Relaxed structures: P63/mmc MoTe2(0001) on Fd-3m ZnGa2O4(111)

6 cells of MoTe2(0001) on 2 of ZnGa2O4(111), with [1-100] along [1-10]; the film is strained by −4.2% and −4.2% in the plane and +3.5% along its normal. The learned potential PET-MAD placed the film on the substrate, for up to three pairs of terminations. DFT then relaxed up to 6 Å on each side of the interface, with the rest of the substrate held and the rest of the film rigid, and the same atoms of each slab alone.

The interface (32 Ga, 24 Mo, 64 O, 48 Te and 16 Zn atoms), relaxed in r2SCAN+rVV10:
184
Lattice="-2.9424 5.0964 0 -8.8272 -5.0964 0 0 0 60.48" pbc="T T F"
Ga -5.886 3.393 7.005
Zn -5.973 -3.449 7.706
Zn -2.861 1.744 7.739
O -2.982 -0.127 7.85
O -7.248 2.604 7.867
O -4.54 2.577 7.858
O -7.443 -2.467 8.024
O -8.798 -0.116 8.026
O -10.18 -2.481 8.068
O -5.845 0.022 8.174
O -0.044 -0.025 8.158
Ga -8.789 -3.37 9.017
Ga -7.383 -0.867 8.998
Ga -10.254 -0.83 9.014
Ga -4.491 -0.826 9.201
Ga -5.906 1.618 9.202
Ga -4.317 4.302 9.23
O -2.935 -1.694 10.048
O -8.808 -1.688 10.155
O -7.503 -4.332 10.294
O -5.855 -1.556 10.33
O -7.217 0.804 10.332
O -4.504 0.796 10.309
O -1.366 0.766 10.333
O -2.961 3.531 10.334
Zn -5.932 -3.425 10.96
Zn -2.898 1.725 10.995
Ga -8.792 -5.076 11.536
Ga -5.921 -0.02 11.562
Zn -8.835 -1.703 12.083
Zn -2.934 -1.694 12.142
O -8.827 -3.553 12.812
O -10.433 -0.772 12.812
O -7.222 -0.772 12.812
O -4.548 -0.772 12.812
O -1.337 -0.772 12.812
O -5.885 1.544 12.812
O -5.885 -3.398 12.922
O -2.942 1.699 12.922
Ga -7.356 -4.247 13.959
Ga -5.885 -1.699 13.959
Ga -7.356 0.849 13.959
Ga -4.414 0.849 13.959
Ga -1.471 0.849 13.959
Ga -2.942 3.398 13.959
O -5.885 0 14.995
O 0 0 14.995
O -7.222 -2.626 15.105
O -4.548 -2.626 15.105
O -8.827 0.155 15.105
O -2.942 0.155 15.105
O -4.279 2.471 15.105
O -1.606 2.471 15.105
Zn -8.827 -1.699 15.76
Zn -2.942 -1.699 15.76
Ga -5.885 -3.398 16.361
Ga -2.942 1.699 16.361
Zn -5.885 0 16.962
Zn 0 0 16.962
O -7.222 -4.169 17.617
O -5.885 -1.854 17.617
O -7.49 0.927 17.617
O -4.279 0.927 17.617
O -1.605 0.927 17.617
O -2.942 3.243 17.617
O -8.827 -1.699 17.727
O -2.942 -1.699 17.727
Ga -7.356 -2.548 18.763
Ga -4.414 -2.548 18.763
Ga -8.827 0 18.763
Ga -2.942 0 18.763
Ga -4.414 2.548 18.763
Ga -1.471 2.548 18.763
O -5.885 -3.398 19.8
O -2.942 1.699 19.8
O -8.827 -3.243 19.91
O -10.164 -0.927 19.91
O -7.49 -0.927 19.91
O -4.279 -0.927 19.91
O -1.605 -0.927 19.91
O -5.885 1.854 19.91
Zn -8.822 -5.094 20.641
Zn -5.891 -0.004 20.558
Ga -8.863 -1.721 21.185
Ga -5.852 3.416 21.15
Zn -8.872 1.67 21.72
Zn -2.901 1.721 21.746
O -7.481 -2.482 22.41
O -8.835 -0.146 22.412
O -2.946 -0.143 22.4
O -7.254 2.599 22.385
O -4.537 2.618 22.399
O -10.156 -2.471 22.454
O -5.892 -0.008 22.561
O -2.949 5.09 22.594
Ga -7.421 -0.892 23.493
Ga -4.36 -0.87 23.486
Ga -5.875 1.749 23.488
Ga -8.853 -3.42 23.714
Ga -10.32 -0.856 23.713
Ga -4.391 4.247 23.71
O -8.782 -1.681 24.608
O -5.929 3.369 24.554
O -7.463 -4.3 24.71
O -5.829 -1.54 24.725
O -7.215 0.745 24.727
O -4.579 0.788 24.716
O -1.381 0.751 24.738
O -2.952 3.516 24.733
Zn -8.844 1.683 24.848
Zn -2.916 1.706 24.843
Ga -5.878 -0.01 25.761
Te -9.8 -3.354 27.793
Te -9.816 0.039 27.801
Te -3.924 3.453 27.794
Te -6.892 -1.615 27.907
Te -3.94 0.063 27.908
Te -6.871 1.773 27.899
Mo -7.865 -3.373 29.692
Mo -10.791 -1.657 29.676
Mo -4.919 -1.632 29.745
Mo -1.932 0.049 29.693
Mo -7.885 0.079 29.728
Mo -4.908 1.792 29.727
Te -9.815 -3.34 31.543
Te -6.901 -1.651 31.557
Te -9.84 0.043 31.558
Te -3.908 0.073 31.557
Te -6.872 1.76 31.582
Te -3.908 3.468 31.56
Te -7.853 -3.343 35.107
Te -10.795 -1.644 35.107
Te -4.911 -1.644 35.107
Te -7.853 0.054 35.107
Te -1.968 0.054 35.107
Te -4.911 1.753 35.107
Mo -9.816 -3.344 36.958
Mo -6.874 -1.645 36.958
Mo -9.816 0.054 36.958
Mo -3.931 0.054 36.958
Mo -6.874 1.753 36.958
Mo -3.931 3.452 36.958
Te -7.854 -3.342 38.81
Te -10.796 -1.644 38.81
Te -4.911 -1.644 38.81
Te -7.854 0.055 38.81
Te -1.969 0.055 38.81
Te -4.911 1.754 38.81
Te -9.818 -3.342 42.47
Te -6.875 -1.643 42.47
Te -9.818 0.056 42.47
Te -3.933 0.056 42.47
Te -6.875 1.754 42.47
Te -3.933 3.453 42.47
Mo -7.855 -3.341 44.321
Mo -10.797 -1.643 44.321
Mo -4.912 -1.643 44.321
Mo -7.855 0.056 44.321
Mo -1.97 0.056 44.321
Mo -4.912 1.755 44.321
Te -9.816 -3.342 46.174
Te -6.874 -1.644 46.174
Te -9.816 0.055 46.174
Te -3.931 0.055 46.174
Te -6.874 1.754 46.174
Te -3.931 3.453 46.174
Te -7.851 -3.349 49.737
Te -10.793 -1.65 49.737
Te -4.909 -1.65 49.737
Te -7.851 0.048 49.737
Te -1.966 0.049 49.737
Te -4.909 1.747 49.737
Mo -9.815 -3.349 51.589
Mo -6.873 -1.65 51.589
Mo -9.815 0.049 51.589
Mo -3.93 0.049 51.589
Mo -6.873 1.748 51.589
Mo -3.93 3.447 51.589
Te -7.851 -3.348 53.434
Te -10.793 -1.649 53.434
Te -4.908 -1.649 53.434
Te -7.851 0.05 53.434
Te -1.966 0.05 53.434
Te -4.908 1.748 53.434

The strained slab of P63/mmc MoTe2(0001) alone (24 Mo and 48 Te atoms), relaxed in r2SCAN+rVV10:
72
Lattice="-2.9424 5.0964 0 -8.8272 -5.0964 0 0 0 40.32" pbc="T T F"
Te -9.811 -3.357 7.369
Te -6.869 -1.658 7.37
Te -9.811 0.041 7.368
Te -3.927 0.041 7.37
Te -6.869 1.739 7.368
Te -3.927 3.438 7.368
Mo -7.851 -3.357 9.215
Mo -10.794 -1.656 9.215
Mo -4.908 -1.658 9.216
Mo -7.851 0.042 9.215
Mo -1.966 0.041 9.215
Mo -4.909 1.741 9.215
Te -9.813 -3.357 11.066
Te -6.871 -1.658 11.066
Te -9.813 0.041 11.067
Te -3.928 0.041 11.066
Te -6.871 1.739 11.067
Te -3.929 3.439 11.067
Te -7.85 -3.362 14.624
Te -10.793 -1.663 14.624
Te -4.908 -1.663 14.624
Te -7.85 0.036 14.624
Te -1.965 0.036 14.624
Te -4.908 1.735 14.624
Mo -9.813 -3.362 16.475
Mo -6.871 -1.663 16.475
Mo -9.813 0.035 16.475
Mo -3.928 0.035 16.475
Mo -6.871 1.734 16.475
Mo -3.928 3.433 16.475
Te -7.851 -3.361 18.328
Te -10.793 -1.662 18.328
Te -4.909 -1.662 18.328
Te -7.851 0.037 18.328
Te -1.966 0.037 18.328
Te -4.909 1.735 18.328
Te -9.815 -3.361 21.988
Te -6.872 -1.662 21.988
Te -9.815 0.037 21.988
Te -3.93 0.037 21.988
Te -6.872 1.736 21.988
Te -3.93 3.435 21.988
Mo -7.852 -3.36 23.839
Mo -10.794 -1.661 23.839
Mo -4.909 -1.661 23.839
Mo -7.852 0.038 23.839
Mo -1.967 0.038 23.839
Mo -4.909 1.737 23.839
Te -9.813 -3.361 25.691
Te -6.871 -1.662 25.691
Te -9.813 0.037 25.691
Te -3.928 0.037 25.691
Te -6.871 1.735 25.691
Te -3.928 3.434 25.691
Te -7.848 -3.368 29.255
Te -10.791 -1.669 29.255
Te -4.906 -1.669 29.255
Te -7.848 0.03 29.255
Te -1.963 0.03 29.255
Te -4.906 1.729 29.255
Mo -9.812 -3.367 31.106
Mo -6.87 -1.668 31.106
Mo -9.812 0.031 31.106
Mo -3.927 0.031 31.106
Mo -6.87 1.729 31.106
Mo -3.927 3.428 31.106
Te -7.848 -3.367 32.952
Te -10.79 -1.668 32.952
Te -4.905 -1.668 32.952
Te -7.848 0.031 32.952
Te -1.963 0.031 32.952
Te -4.905 1.73 32.952
